Relaxed structures from a DFT study of an adlayer of SiH3 on Ru(0001)

They can include metastable forms and reference structures, such as a clean host or a free molecule. Learned potentials proposed many of the starting structures, and made any amorphous part.

A slab (H3Ru64Si), relaxed in rev-vdW-DF2 with the first 32 atoms held:
68
Lattice="10.8425 0 0 -5.4212 9.3898 0 0 0 22.5" pbc="T T F"
Ru 0 1.565 6
Ru 2.711 1.565 6
Ru 5.421 1.565 6
Ru 8.132 1.565 6
Ru -1.355 3.912 6
Ru 1.355 3.912 6
Ru 4.066 3.912 6
Ru 6.777 3.912 6
Ru -2.711 6.26 6
Ru 0 6.26 6
Ru 2.711 6.26 6
Ru 5.421 6.26 6
Ru -4.066 8.607 6
Ru -1.355 8.607 6
Ru 1.355 8.607 6
Ru 4.066 8.607 6
Ru 1.355 0.783 8.138
Ru 4.066 0.783 8.138
Ru 6.777 0.783 8.138
Ru 9.487 0.783 8.138
Ru 0 3.13 8.138
Ru 2.711 3.13 8.138
Ru 5.421 3.13 8.138
Ru 8.132 3.13 8.138
Ru -1.355 5.477 8.138
Ru 1.355 5.477 8.138
Ru 4.066 5.477 8.138
Ru 6.777 5.477 8.138
Ru -2.711 7.825 8.138
Ru 0 7.825 8.138
Ru 2.711 7.825 8.138
Ru 5.421 7.825 8.138
Ru 5.441 6.248 10.246
Ru 0.005 1.558 10.264
Ru 2.713 1.564 10.284
Ru 5.428 1.557 10.274
Ru 8.144 1.558 10.277
Ru -1.351 3.91 10.267
Ru 1.364 3.912 10.264
Ru 4.074 3.903 10.27
Ru 6.775 3.906 10.255
Ru -2.706 6.264 10.255
Ru 0.012 6.253 10.277
Ru 2.717 6.259 10.263
Ru -4.054 8.605 10.27
Ru -1.345 8.606 10.274
Ru 1.359 8.605 10.278
Ru 4.07 8.602 10.263
Ru 1.367 0.802 12.332
Ru 4.065 0.783 12.333
Ru 6.787 0.785 12.33
Ru 9.476 0.795 12.332
Ru 0.001 3.129 12.328
Ru 2.7 3.11 12.332
Ru 5.43 3.103 12.331
Ru 8.13 3.136 12.329
Ru -1.362 5.476 12.329
Ru 1.339 5.481 12.332
Ru -2.683 7.831 12.331
Ru 0.003 7.815 12.33
Ru 2.675 7.845 12.327
Ru 3.999 5.441 12.412
Ru 6.857 5.431 12.373
Ru 5.419 7.901 12.413
H 3.776 5.452 14.084
Si 5.483 6.225 14.11
H 5.297 8.092 14.083
H 5.504 6.214 15.602

A slab (H3Ru64Si), relaxed in rev-vdW-DF2 with the first 32 atoms held:
68
Lattice="10.8425 0 0 -5.4212 9.3898 0 0 0 22.5" pbc="T T F"
Ru 0 1.565 6
Ru 2.711 1.565 6
Ru 5.421 1.565 6
Ru 8.132 1.565 6
Ru -1.355 3.912 6
Ru 1.355 3.912 6
Ru 4.066 3.912 6
Ru 6.777 3.912 6
Ru -2.711 6.26 6
Ru 0 6.26 6
Ru 2.711 6.26 6
Ru 5.421 6.26 6
Ru -4.066 8.607 6
Ru -1.355 8.607 6
Ru 1.355 8.607 6
Ru 4.066 8.607 6
Ru 1.355 0.783 8.138
Ru 4.066 0.783 8.138
Ru 6.777 0.783 8.138
Ru 9.487 0.783 8.138
Ru 0 3.13 8.138
Ru 2.711 3.13 8.138
Ru 5.421 3.13 8.138
Ru 8.132 3.13 8.138
Ru -1.355 5.477 8.138
Ru 1.355 5.477 8.138
Ru 4.066 5.477 8.138
Ru 6.777 5.477 8.138
Ru -2.711 7.825 8.138
Ru 0 7.825 8.138
Ru 2.711 7.825 8.138
Ru 5.421 7.825 8.138
Ru 0.018 1.57 10.232
Ru 2.721 1.556 10.279
Ru 5.414 1.566 10.252
Ru 8.143 1.566 10.259
Ru -1.353 3.901 10.273
Ru 1.359 3.912 10.278
Ru 4.077 3.911 10.282
Ru 6.785 3.902 10.272
Ru 2.714 6.243 10.253
Ru -2.708 6.254 10.268
Ru 0.009 6.26 10.272
Ru 5.423 6.259 10.271
Ru -4.067 8.602 10.274
Ru -1.343 8.602 10.274
Ru 1.353 8.599 10.262
Ru 4.079 8.603 10.258
Ru 1.352 0.774 12.326
Ru 4.044 0.781 12.331
Ru -0.004 3.128 12.327
Ru 2.713 3.126 12.332
Ru 5.414 3.145 12.329
Ru 8.141 3.156 12.343
Ru -1.357 5.473 12.329
Ru 1.344 5.45 12.332
Ru 4.079 5.46 12.328
Ru 6.771 5.472 12.332
Ru -2.714 7.823 12.33
Ru -0.044 7.793 12.336
Ru 5.45 7.812 12.341
Ru 6.731 0.797 12.398
Ru 9.523 0.797 12.355
Ru 2.703 7.772 12.4
H 6.549 0.728 14.095
H 2.551 7.652 14.097
Si 8.219 0.048 14.15
H 8.238 0.059 15.643

A slab (H6Ru64Si2), relaxed in rev-vdW-DF2 with the first 32 atoms held:
72
Lattice="10.8425 0 0 -5.4212 9.3898 0 0 0 22.5" pbc="T T F"
Ru 0 1.565 6
Ru 2.711 1.565 6
Ru 5.421 1.565 6
Ru 8.132 1.565 6
Ru -1.355 3.912 6
Ru 1.355 3.912 6
Ru 4.066 3.912 6
Ru 6.777 3.912 6
Ru -2.711 6.26 6
Ru 0 6.26 6
Ru 2.711 6.26 6
Ru 5.421 6.26 6
Ru -4.066 8.607 6
Ru -1.355 8.607 6
Ru 1.355 8.607 6
Ru 4.066 8.607 6
Ru 1.355 0.783 8.138
Ru 4.066 0.783 8.138
Ru 6.777 0.783 8.138
Ru 9.487 0.783 8.138
Ru 0 3.13 8.138
Ru 2.711 3.13 8.138
Ru 5.421 3.13 8.138
Ru 8.132 3.13 8.138
Ru -1.355 5.477 8.138
Ru 1.355 5.477 8.138
Ru 4.066 5.477 8.138
Ru 6.777 5.477 8.138
Ru -2.711 7.825 8.138
Ru 0 7.825 8.138
Ru 2.711 7.825 8.138
Ru 5.421 7.825 8.138
Ru 5.428 1.549 10.269
Ru 0.002 1.559 10.262
Ru 2.72 1.567 10.27
Ru 8.132 1.561 10.26
Ru -1.347 3.916 10.255
Ru 1.369 3.91 10.27
Ru 4.07 3.906 10.271
Ru 6.787 3.912 10.251
Ru -2.707 6.258 10.266
Ru 0.008 6.256 10.278
Ru 2.708 6.262 10.269
Ru 5.434 6.257 10.252
Ru -4.053 8.603 10.252
Ru -1.349 8.604 10.279
Ru 1.356 8.6 10.274
Ru 4.071 8.597 10.261
Ru 4.047 0.75 12.326
Ru 6.781 0.735 12.323
Ru 1.382 0.788 12.334
Ru 0.019 3.144 12.335
Ru 2.678 3.106 12.327
Ru -1.343 5.492 12.327
Ru 1.323 5.472 12.325
Ru -2.693 7.825 12.328
Ru -0.001 7.818 12.326
Ru 2.674 7.844 12.326
Ru 9.471 0.766 12.36
Ru 5.358 3.061 12.394
Ru 8.186 3.098 12.388
Ru 3.984 5.447 12.394
Ru 6.807 5.492 12.44
Ru 5.428 7.884 12.39
H 9.438 2.352 13.452
H 5.399 9.344 13.455
H 5.209 2.954 14.081
Si 6.821 3.833 14.138
H 3.812 5.387 14.082
Si 5.38 6.336 14.14
H 6.849 3.759 15.633
H 5.328 6.404 15.634

A slab (H6Ru64Si2), relaxed in rev-vdW-DF2 with the first 32 atoms held:
72
Lattice="10.8425 0 0 -5.4212 9.3898 0 0 0 22.5" pbc="T T F"
Ru 0 1.565 6
Ru 2.711 1.565 6
Ru 5.421 1.565 6
Ru 8.132 1.565 6
Ru -1.355 3.912 6
Ru 1.355 3.912 6
Ru 4.066 3.912 6
Ru 6.777 3.912 6
Ru -2.711 6.26 6
Ru 0 6.26 6
Ru 2.711 6.26 6
Ru 5.421 6.26 6
Ru -4.066 8.607 6
Ru -1.355 8.607 6
Ru 1.355 8.607 6
Ru 4.066 8.607 6
Ru 1.355 0.783 8.138
Ru 4.066 0.783 8.138
Ru 6.777 0.783 8.138
Ru 9.487 0.783 8.138
Ru 0 3.13 8.138
Ru 2.711 3.13 8.138
Ru 5.421 3.13 8.138
Ru 8.132 3.13 8.138
Ru -1.355 5.477 8.138
Ru 1.355 5.477 8.138
Ru 4.066 5.477 8.138
Ru 6.777 5.477 8.138
Ru -2.711 7.825 8.138
Ru 0 7.825 8.138
Ru 2.711 7.825 8.138
Ru 5.421 7.825 8.138
Ru 0.01 1.564 10.228
Ru 2.717 1.562 10.275
Ru 5.417 1.565 10.255
Ru 8.143 1.573 10.257
Ru -1.361 3.903 10.271
Ru 1.364 3.908 10.272
Ru 4.082 3.913 10.286
Ru 6.785 3.901 10.273
Ru 2.712 6.244 10.256
Ru -2.701 6.257 10.281
Ru 0.013 6.257 10.265
Ru 5.424 6.259 10.272
Ru -4.072 8.594 10.272
Ru -1.343 8.606 10.266
Ru 1.356 8.601 10.258
Ru 4.086 8.6 10.255
Ru 4.073 0.786 12.322
Ru 5.418 3.139 12.325
Ru 2.757 3.152 12.326
Ru 8.119 3.174 12.339
Ru -1.361 5.491 12.324
Ru 1.364 5.476 12.326
Ru 4.079 5.465 12.322
Ru 6.779 5.476 12.327
Ru -2.699 7.809 12.324
Ru -0.039 7.796 12.327
Ru 5.451 7.779 12.338
Ru 1.435 0.739 12.405
Ru 6.732 0.802 12.396
Ru 9.474 0.769 12.41
Ru 0.007 3.219 12.412
Ru 2.708 7.769 12.397
H 1.72 0.707 14.06
H 6.495 0.779 14.084
Si 0.028 1.576 14.111
H 0.117 3.478 14.067
H 2.565 7.583 14.086
Si 8.141 0.003 14.155
H 8.168 0.018 15.648
H 0.018 1.568 15.604

A slab (H6Ru64Si2), relaxed in rev-vdW-DF2 with the first 32 atoms held:
72
Lattice="10.8425 0 0 -5.4212 9.3898 0 0 0 22.5" pbc="T T F"
Ru 0 1.565 6
Ru 2.711 1.565 6
Ru 5.421 1.565 6
Ru 8.132 1.565 6
Ru -1.355 3.912 6
Ru 1.355 3.912 6
Ru 4.066 3.912 6
Ru 6.777 3.912 6
Ru -2.711 6.26 6
Ru 0 6.26 6
Ru 2.711 6.26 6
Ru 5.421 6.26 6
Ru -4.066 8.607 6
Ru -1.355 8.607 6
Ru 1.355 8.607 6
Ru 4.066 8.607 6
Ru 1.355 0.783 8.138
Ru 4.066 0.783 8.138
Ru 6.777 0.783 8.138
Ru 9.487 0.783 8.138
Ru 0 3.13 8.138
Ru 2.711 3.13 8.138
Ru 5.421 3.13 8.138
Ru 8.132 3.13 8.138
Ru -1.355 5.477 8.138
Ru 1.355 5.477 8.138
Ru 4.066 5.477 8.138
Ru 6.777 5.477 8.138
Ru -2.711 7.825 8.138
Ru 0 7.825 8.138
Ru 2.711 7.825 8.138
Ru 5.421 7.825 8.138
Ru 5.428 6.251 10.232
Ru -4.073 8.596 10.243
Ru -0.002 1.563 10.266
Ru 2.726 1.561 10.257
Ru 5.433 1.56 10.274
Ru 8.133 1.562 10.275
Ru -1.338 3.917 10.288
Ru 1.364 3.9 10.281
Ru 4.064 3.912 10.279
Ru 6.784 3.924 10.252
Ru -2.703 6.249 10.256
Ru 0.011 6.263 10.271
Ru 2.716 6.258 10.272
Ru -1.349 8.613 10.271
Ru 1.36 8.597 10.283
Ru 4.077 8.614 10.262
Ru 6.78 0.724 12.327
Ru 4.102 0.78 12.326
Ru 9.48 0.763 12.33
Ru 0.018 3.146 12.331
Ru 2.708 3.144 12.33
Ru -1.317 5.479 12.331
Ru 1.358 5.469 12.33
Ru 4.055 5.494 12.326
Ru 0.019 7.83 12.327
Ru 2.731 7.829 12.328
Ru 1.369 0.849 12.408
Ru 5.366 3.088 12.408
Ru 8.199 3.088 12.406
Ru 6.775 5.523 12.37
Ru -2.647 7.788 12.399
Ru 5.357 7.767 12.371
H 1.479 1.012 14.089
H 5.265 2.885 14.084
H 8.301 2.883 14.082
Si 6.785 3.961 14.12
H -2.435 7.817 14.076
Si -4.131 8.562 14.112
H 6.785 3.984 15.614
H -4.156 8.536 15.605

A slab (H6Ru64Si2), relaxed in rev-vdW-DF2 with the first 32 atoms held:
72
Lattice="10.8425 0 0 -5.4212 9.3898 0 0 0 22.5" pbc="T T F"
Ru 0 1.565 6
Ru 2.711 1.565 6
Ru 5.421 1.565 6
Ru 8.132 1.565 6
Ru -1.355 3.912 6
Ru 1.355 3.912 6
Ru 4.066 3.912 6
Ru 6.777 3.912 6
Ru -2.711 6.26 6
Ru 0 6.26 6
Ru 2.711 6.26 6
Ru 5.421 6.26 6
Ru -4.066 8.607 6
Ru -1.355 8.607 6
Ru 1.355 8.607 6
Ru 4.066 8.607 6
Ru 1.355 0.783 8.138
Ru 4.066 0.783 8.138
Ru 6.777 0.783 8.138
Ru 9.487 0.783 8.138
Ru 0 3.13 8.138
Ru 2.711 3.13 8.138
Ru 5.421 3.13 8.138
Ru 8.132 3.13 8.138
Ru -1.355 5.477 8.138
Ru 1.355 5.477 8.138
Ru 4.066 5.477 8.138
Ru 6.777 5.477 8.138
Ru -2.711 7.825 8.138
Ru 0 7.825 8.138
Ru 2.711 7.825 8.138
Ru 5.421 7.825 8.138
Ru 2.714 1.567 10.249
Ru -1.358 3.906 10.249
Ru 0.003 6.262 10.249
Ru -4.068 8.6 10.249
Ru 0.024 1.551 10.253
Ru 5.428 1.562 10.29
Ru 8.136 1.56 10.269
Ru 1.367 3.915 10.266
Ru 4.076 3.914 10.272
Ru 6.785 3.904 10.278
Ru -2.686 6.246 10.253
Ru 2.717 6.257 10.29
Ru 5.425 6.255 10.269
Ru -1.344 8.609 10.266
Ru 1.366 8.609 10.272
Ru 4.074 8.599 10.278
Ru 4.057 0.802 12.325
Ru 6.753 0.788 12.332
Ru 2.731 3.137 12.327
Ru 5.414 3.104 12.331
Ru 8.1 3.126 12.324
Ru 1.346 5.498 12.325
Ru 4.043 5.483 12.332
Ru 0.021 7.832 12.327
Ru 2.704 7.799 12.331
Ru 5.389 7.821 12.324
Ru 9.417 0.75 12.413
Ru 1.402 0.766 12.368
Ru 0.001 3.195 12.398
Ru 6.707 5.445 12.413
Ru -1.308 5.461 12.368
Ru -2.71 7.89 12.398
H 9.173 0.801 14.085
Si 0.044 1.537 14.123
H -0.12 3.366 14.08
H 6.461 5.498 14.085
Si -2.668 6.231 14.122
H -2.834 8.061 14.079
H 0.064 1.524 15.616
H -2.645 6.216 15.616

A slab (H9Ru64Si3), relaxed in rev-vdW-DF2 with the first 32 atoms held:
76
Lattice="10.8425 0 0 -5.4212 9.3898 0 0 0 22.5" pbc="T T F"
Ru 0 1.565 6
Ru 2.711 1.565 6
Ru 5.421 1.565 6
Ru 8.132 1.565 6
Ru -1.355 3.912 6
Ru 1.355 3.912 6
Ru 4.066 3.912 6
Ru 6.777 3.912 6
Ru -2.711 6.26 6
Ru 0 6.26 6
Ru 2.711 6.26 6
Ru 5.421 6.26 6
Ru -4.066 8.607 6
Ru -1.355 8.607 6
Ru 1.355 8.607 6
Ru 4.066 8.607 6
Ru 1.355 0.783 8.138
Ru 4.066 0.783 8.138
Ru 6.777 0.783 8.138
Ru 9.487 0.783 8.138
Ru 0 3.13 8.138
Ru 2.711 3.13 8.138
Ru 5.421 3.13 8.138
Ru 8.132 3.13 8.138
Ru -1.355 5.477 8.138
Ru 1.355 5.477 8.138
Ru 4.066 5.477 8.138
Ru 6.777 5.477 8.138
Ru -2.711 7.825 8.138
Ru 0 7.825 8.138
Ru 2.711 7.825 8.138
Ru 5.421 7.825 8.138
Ru 0.008 1.558 10.268
Ru 2.716 1.558 10.267
Ru 5.429 1.561 10.265
Ru 8.138 1.562 10.267
Ru -1.347 3.91 10.258
Ru 1.36 3.933 10.259
Ru 4.068 3.911 10.259
Ru 6.784 3.908 10.265
Ru 0.029 6.243 10.26
Ru 2.695 6.245 10.259
Ru -2.704 6.259 10.268
Ru 5.431 6.259 10.267
Ru -4.058 8.602 10.275
Ru -1.351 8.602 10.268
Ru 1.362 8.601 10.258
Ru 4.076 8.604 10.268
Ru 1.359 0.728 12.315
Ru 4.061 0.775 12.313
Ru 6.782 0.815 12.318
Ru 9.496 0.777 12.319
Ru 5.453 3.112 12.315
Ru 8.106 3.109 12.318
Ru 6.781 5.485 12.313
Ru -2.752 7.849 12.318
Ru 5.47 7.848 12.315
Ru -0.081 3.058 12.394
Ru 2.793 3.058 12.391
Ru -1.451 5.434 12.393
Ru 4.17 5.442 12.391
Ru -0.01 7.929 12.394
Ru 2.733 7.932 12.394
Ru 1.359 5.475 12.628
H -0.307 2.777 14.036
H 3.031 2.755 14.025
H -1.817 5.407 14.035
H 4.549 5.388 14.026
H -0.17 8.261 14.035
H 2.862 8.268 14.036
Si 1.36 3.675 14.14
Si -0.197 6.374 14.143
Si 2.918 6.375 14.14
H 1.364 3.598 15.632
H -0.264 6.413 15.635
H 2.986 6.41 15.633

A slab (H9Ru64Si3), relaxed in rev-vdW-DF2 with the first 32 atoms held:
76
Lattice="10.8425 0 0 -5.4212 9.3898 0 0 0 22.5" pbc="T T F"
Ru 0 1.565 6
Ru 2.711 1.565 6
Ru 5.421 1.565 6
Ru 8.132 1.565 6
Ru -1.355 3.912 6
Ru 1.355 3.912 6
Ru 4.066 3.912 6
Ru 6.777 3.912 6
Ru -2.711 6.26 6
Ru 0 6.26 6
Ru 2.711 6.26 6
Ru 5.421 6.26 6
Ru -4.066 8.607 6
Ru -1.355 8.607 6
Ru 1.355 8.607 6
Ru 4.066 8.607 6
Ru 1.355 0.783 8.138
Ru 4.066 0.783 8.138
Ru 6.777 0.783 8.138
Ru 9.487 0.783 8.138
Ru 0 3.13 8.138
Ru 2.711 3.13 8.138
Ru 5.421 3.13 8.138
Ru 8.132 3.13 8.138
Ru -1.355 5.477 8.138
Ru 1.355 5.477 8.138
Ru 4.066 5.477 8.138
Ru 6.777 5.477 8.138
Ru -2.711 7.825 8.138
Ru 0 7.825 8.138
Ru 2.711 7.825 8.138
Ru 5.421 7.825 8.138
Ru -2.706 6.251 10.232
Ru 5.421 6.256 10.247
Ru -4.062 8.6 10.246
Ru 0.005 1.565 10.268
Ru 2.729 1.569 10.264
Ru 5.431 1.563 10.272
Ru 8.127 1.563 10.276
Ru -1.341 3.907 10.273
Ru 1.359 3.899 10.282
Ru 4.063 3.912 10.282
Ru 6.782 3.925 10.255
Ru 0.008 6.26 10.269
Ru 2.715 6.251 10.257
Ru -1.355 8.613 10.268
Ru 1.364 8.611 10.267
Ru 4.075 8.603 10.254
Ru 4.099 0.777 12.323
Ru 6.74 0.758 12.322
Ru 0.008 3.163 12.327
Ru 2.704 3.162 12.326
Ru 1.364 5.444 12.338
Ru -1.339 5.473 12.329
Ru 4.059 5.476 12.324
Ru 9.483 0.837 12.383
Ru 1.381 0.862 12.389
Ru 5.36 3.088 12.403
Ru 8.165 3.126 12.393
Ru 6.774 5.526 12.359
Ru -2.67 7.786 12.377
Ru 0.004 7.847 12.361
Ru 2.657 7.785 12.389
Ru 5.426 7.789 12.429
H -1.369 7.093 13.447
H 1.38 7.083 13.457
H 1.398 1.024 14.084
H 9.504 0.955 14.088
H 5.257 2.868 14.08
H 8.211 3.01 14.096
Si 6.724 3.998 14.128
Si -3.974 8.592 14.135
Si 3.98 8.566 14.144
H 6.705 4.044 15.622
H -3.892 8.586 15.631
H 3.894 8.554 15.639

A slab (H9Ru64Si3), relaxed in rev-vdW-DF2 with the first 32 atoms held:
76
Lattice="10.8425 0 0 -5.4212 9.3898 0 0 0 22.5" pbc="T T F"
Ru 0 1.565 6
Ru 2.711 1.565 6
Ru 5.421 1.565 6
Ru 8.132 1.565 6
Ru -1.355 3.912 6
Ru 1.355 3.912 6
Ru 4.066 3.912 6
Ru 6.777 3.912 6
Ru -2.711 6.26 6
Ru 0 6.26 6
Ru 2.711 6.26 6
Ru 5.421 6.26 6
Ru -4.066 8.607 6
Ru -1.355 8.607 6
Ru 1.355 8.607 6
Ru 4.066 8.607 6
Ru 1.355 0.783 8.138
Ru 4.066 0.783 8.138
Ru 6.777 0.783 8.138
Ru 9.487 0.783 8.138
Ru 0 3.13 8.138
Ru 2.711 3.13 8.138
Ru 5.421 3.13 8.138
Ru 8.132 3.13 8.138
Ru -1.355 5.477 8.138
Ru 1.355 5.477 8.138
Ru 4.066 5.477 8.138
Ru 6.777 5.477 8.138
Ru -2.711 7.825 8.138
Ru 0 7.825 8.138
Ru 2.711 7.825 8.138
Ru 5.421 7.825 8.138
Ru 0 1.565 10.238
Ru 2.717 1.569 10.268
Ru 5.445 1.563 10.26
Ru 8.138 1.557 10.264
Ru -1.346 3.911 10.264
Ru 1.377 3.896 10.285
Ru 4.065 3.894 10.256
Ru 6.781 3.91 10.283
Ru -2.697 6.24 10.26
Ru 0.003 6.265 10.254
Ru 2.726 6.251 10.253
Ru 5.436 6.269 10.256
Ru -4.066 8.6 10.268
Ru -1.337 8.597 10.265
Ru 1.353 8.602 10.254
Ru 4.091 8.596 10.285
Ru 6.783 0.789 12.315
Ru 2.751 3.147 12.341
Ru 5.429 3.143 12.32
Ru 8.102 3.147 12.318
Ru -1.358 5.469 12.315
Ru 6.769 5.464 12.32
Ru 0.017 7.815 12.314
Ru 5.426 7.782 12.341
Ru 1.384 0.766 12.406
Ru 4.13 0.805 12.393
Ru 9.433 0.764 12.397
Ru -0.012 3.186 12.396
Ru 4.153 5.427 12.362
Ru 1.311 5.467 12.395
Ru -2.699 7.758 12.393
Ru 2.697 7.868 12.395
H 4.352 0.759 14.088
H 9.175 0.851 14.069
Si 0.015 1.556 14.126
H -0.217 3.365 14.069
H 1.133 5.562 14.088
Si 2.818 6.198 14.122
H -2.546 7.588 14.088
H 2.52 7.976 14.087
Si -2.703 9.385 14.151
H 2.682 0.015 15.644
H 0.045 1.538 15.621
H 2.866 6.17 15.617

A slab (H9Ru64Si3), relaxed in rev-vdW-DF2 with the first 32 atoms held:
76
Lattice="10.8425 0 0 -5.4212 9.3898 0 0 0 22.5" pbc="T T F"
Ru 0 1.565 6
Ru 2.711 1.565 6
Ru 5.421 1.565 6
Ru 8.132 1.565 6
Ru -1.355 3.912 6
Ru 1.355 3.912 6
Ru 4.066 3.912 6
Ru 6.777 3.912 6
Ru -2.711 6.26 6
Ru 0 6.26 6
Ru 2.711 6.26 6
Ru 5.421 6.26 6
Ru -4.066 8.607 6
Ru -1.355 8.607 6
Ru 1.355 8.607 6
Ru 4.066 8.607 6
Ru 1.355 0.783 8.138
Ru 4.066 0.783 8.138
Ru 6.777 0.783 8.138
Ru 9.487 0.783 8.138
Ru 0 3.13 8.138
Ru 2.711 3.13 8.138
Ru 5.421 3.13 8.138
Ru 8.132 3.13 8.138
Ru -1.355 5.477 8.138
Ru 1.355 5.477 8.138
Ru 4.066 5.477 8.138
Ru 6.777 5.477 8.138
Ru -2.711 7.825 8.138
Ru 0 7.825 8.138
Ru 2.711 7.825 8.138
Ru 5.421 7.825 8.138
Ru 8.135 1.564 10.249
Ru 0.006 1.554 10.263
Ru 2.709 1.562 10.254
Ru 5.426 1.552 10.257
Ru -1.345 3.916 10.263
Ru 1.361 3.917 10.252
Ru 4.075 3.925 10.26
Ru 6.799 3.9 10.253
Ru -2.706 6.263 10.275
Ru 0.016 6.262 10.256
Ru 2.715 6.253 10.274
Ru 5.423 6.258 10.27
Ru -4.067 8.601 10.274
Ru -1.356 8.608 10.282
Ru 1.369 8.612 10.26
Ru 4.079 8.604 10.282
Ru 1.358 0.728 12.316
Ru 4.04 0.772 12.337
Ru 6.8 0.778 12.337
Ru 9.462 0.765 12.319
Ru 4.048 5.514 12.323
Ru 2.739 7.831 12.326
Ru 5.404 7.833 12.326
Ru -2.733 7.862 12.328
Ru -0.052 3.058 12.389
Ru 2.763 3.085 12.383
Ru 5.392 3.112 12.375
Ru 8.167 3.09 12.357
Ru -1.395 5.465 12.385
Ru 1.394 5.509 12.45
Ru 6.758 5.545 12.395
Ru 0.008 7.896 12.389
H -0.007 9.358 13.454
H 2.836 2.666 14.01
H -0.139 2.884 14.076
H 5.245 3.182 14.086
Si 1.4 3.868 14.132
Si 6.855 3.882 14.127
H -1.477 5.431 14.099
H 6.588 5.695 14.08
Si 0.006 6.39 14.152
H 1.423 3.81 15.626
H 6.924 3.884 15.621
H -0.015 6.456 15.649

A slab (H12Ru64Si4), relaxed in rev-vdW-DF2 with the first 32 atoms held:
80
Lattice="10.8425 0 0 -5.4212 9.3898 0 0 0 22.5" pbc="T T F"
Ru 0 1.565 6
Ru 2.711 1.565 6
Ru 5.421 1.565 6
Ru 8.132 1.565 6
Ru -1.355 3.912 6
Ru 1.355 3.912 6
Ru 4.066 3.912 6
Ru 6.777 3.912 6
Ru -2.711 6.26 6
Ru 0 6.26 6
Ru 2.711 6.26 6
Ru 5.421 6.26 6
Ru -4.066 8.607 6
Ru -1.355 8.607 6
Ru 1.355 8.607 6
Ru 4.066 8.607 6
Ru 1.355 0.783 8.138
Ru 4.066 0.783 8.138
Ru 6.777 0.783 8.138
Ru 9.487 0.783 8.138
Ru 0 3.13 8.138
Ru 2.711 3.13 8.138
Ru 5.421 3.13 8.138
Ru 8.132 3.13 8.138
Ru -1.355 5.477 8.138
Ru 1.355 5.477 8.138
Ru 4.066 5.477 8.138
Ru 6.777 5.477 8.138
Ru -2.711 7.825 8.138
Ru 0 7.825 8.138
Ru 2.711 7.825 8.138
Ru 5.421 7.825 8.138
Ru 8.14 1.57 10.25
Ru -2.697 6.262 10.25
Ru 0.014 1.566 10.252
Ru 2.722 1.558 10.26
Ru 5.422 1.556 10.252
Ru -1.352 3.911 10.287
Ru 1.364 3.916 10.255
Ru 4.072 3.928 10.269
Ru 6.792 3.908 10.251
Ru 5.425 6.249 10.267
Ru 0.014 6.255 10.255
Ru 2.712 6.254 10.274
Ru -4.062 8.601 10.278
Ru -1.351 8.611 10.259
Ru 1.377 8.597 10.268
Ru 4.065 8.602 10.266
Ru 1.375 0.749 12.321
Ru 4.033 0.76 12.309
Ru 4.053 5.513 12.326
Ru 2.736 7.791 12.326
Ru -2.721 7.853 12.322
Ru 9.528 0.746 12.377
Ru 6.739 0.752 12.364
Ru -0.025 3.092 12.379
Ru 2.761 3.079 12.382
Ru 5.38 3.104 12.362
Ru 8.147 3.137 12.422
Ru -1.394 5.47 12.38
Ru 6.772 5.531 12.378
Ru 5.4 7.808 12.352
Ru -0.015 7.891 12.383
Ru 1.406 5.505 12.455
H 10.8 0.005 13.441
H 6.759 6.997 13.444
H 2.833 2.608 13.995
H -0.393 8.188 13.995
H 6.616 0.703 14.076
Si 8.194 1.492 14.142
H -0.043 2.995 14.098
H 5.266 3.046 14.076
Si 1.469 3.887 14.145
Si 6.745 4.002 14.141
H -1.494 5.52 14.099
Si 0.042 6.37 14.148
H 8.256 1.431 15.639
H 1.519 3.862 15.64
H 6.723 4.092 15.637
H 0.044 6.431 15.643

A slab (H12Ru64Si4), relaxed in rev-vdW-DF2 with the first 32 atoms held:
80
Lattice="10.8425 0 0 -5.4212 9.3898 0 0 0 22.5" pbc="T T F"
Ru 0 1.565 6
Ru 2.711 1.565 6
Ru 5.421 1.565 6
Ru 8.132 1.565 6
Ru -1.355 3.912 6
Ru 1.355 3.912 6
Ru 4.066 3.912 6
Ru 6.777 3.912 6
Ru -2.711 6.26 6
Ru 0 6.26 6
Ru 2.711 6.26 6
Ru 5.421 6.26 6
Ru -4.066 8.607 6
Ru -1.355 8.607 6
Ru 1.355 8.607 6
Ru 4.066 8.607 6
Ru 1.355 0.783 8.138
Ru 4.066 0.783 8.138
Ru 6.777 0.783 8.138
Ru 9.487 0.783 8.138
Ru 0 3.13 8.138
Ru 2.711 3.13 8.138
Ru 5.421 3.13 8.138
Ru 8.132 3.13 8.138
Ru -1.355 5.477 8.138
Ru 1.355 5.477 8.138
Ru 4.066 5.477 8.138
Ru 6.777 5.477 8.138
Ru -2.711 7.825 8.138
Ru 0 7.825 8.138
Ru 2.711 7.825 8.138
Ru 5.421 7.825 8.138
Ru 0.003 1.567 10.234
Ru 1.352 8.598 10.25
Ru 2.718 1.564 10.274
Ru 5.436 1.558 10.258
Ru 8.134 1.561 10.254
Ru -1.343 3.913 10.259
Ru 1.373 3.905 10.292
Ru 4.075 3.906 10.256
Ru 6.787 3.913 10.27
Ru -2.698 6.243 10.258
Ru 2.72 6.249 10.252
Ru 0.002 6.261 10.261
Ru 5.432 6.266 10.268
Ru -4.074 8.601 10.268
Ru -1.341 8.593 10.266
Ru 4.096 8.593 10.27
Ru 6.784 0.772 12.322
Ru 8.127 3.152 12.323
Ru -1.373 5.463 12.31
Ru 6.791 5.481 12.318
Ru 0.009 7.82 12.308
Ru 5.421 7.79 12.338
Ru 1.371 0.752 12.404
Ru 4.122 0.751 12.376
Ru 9.447 0.763 12.373
Ru 2.698 3.112 12.397
Ru 5.478 3.099 12.378
Ru -0.02 3.184 12.389
Ru 1.296 5.475 12.39
Ru 4.122 5.502 12.437
Ru -2.708 7.754 12.385
Ru 2.702 7.892 12.384
H 6.759 2.378 13.441
H 2.396 8.152 14.022
H 4.296 0.635 14.091
H 9.252 0.817 14.071
Si 0.016 1.555 14.127
H 2.632 3.115 14.117
H -0.235 3.345 14.068
H 1.146 5.545 14.095
Si 2.742 6.336 14.142
H -2.56 7.574 14.086
Si 4.219 3.89 14.154
Si -2.746 9.352 14.156
H 0.072 1.543 15.622
H 2.732 6.395 15.637
H -2.799 9.387 15.649
H 4.272 3.851 15.652
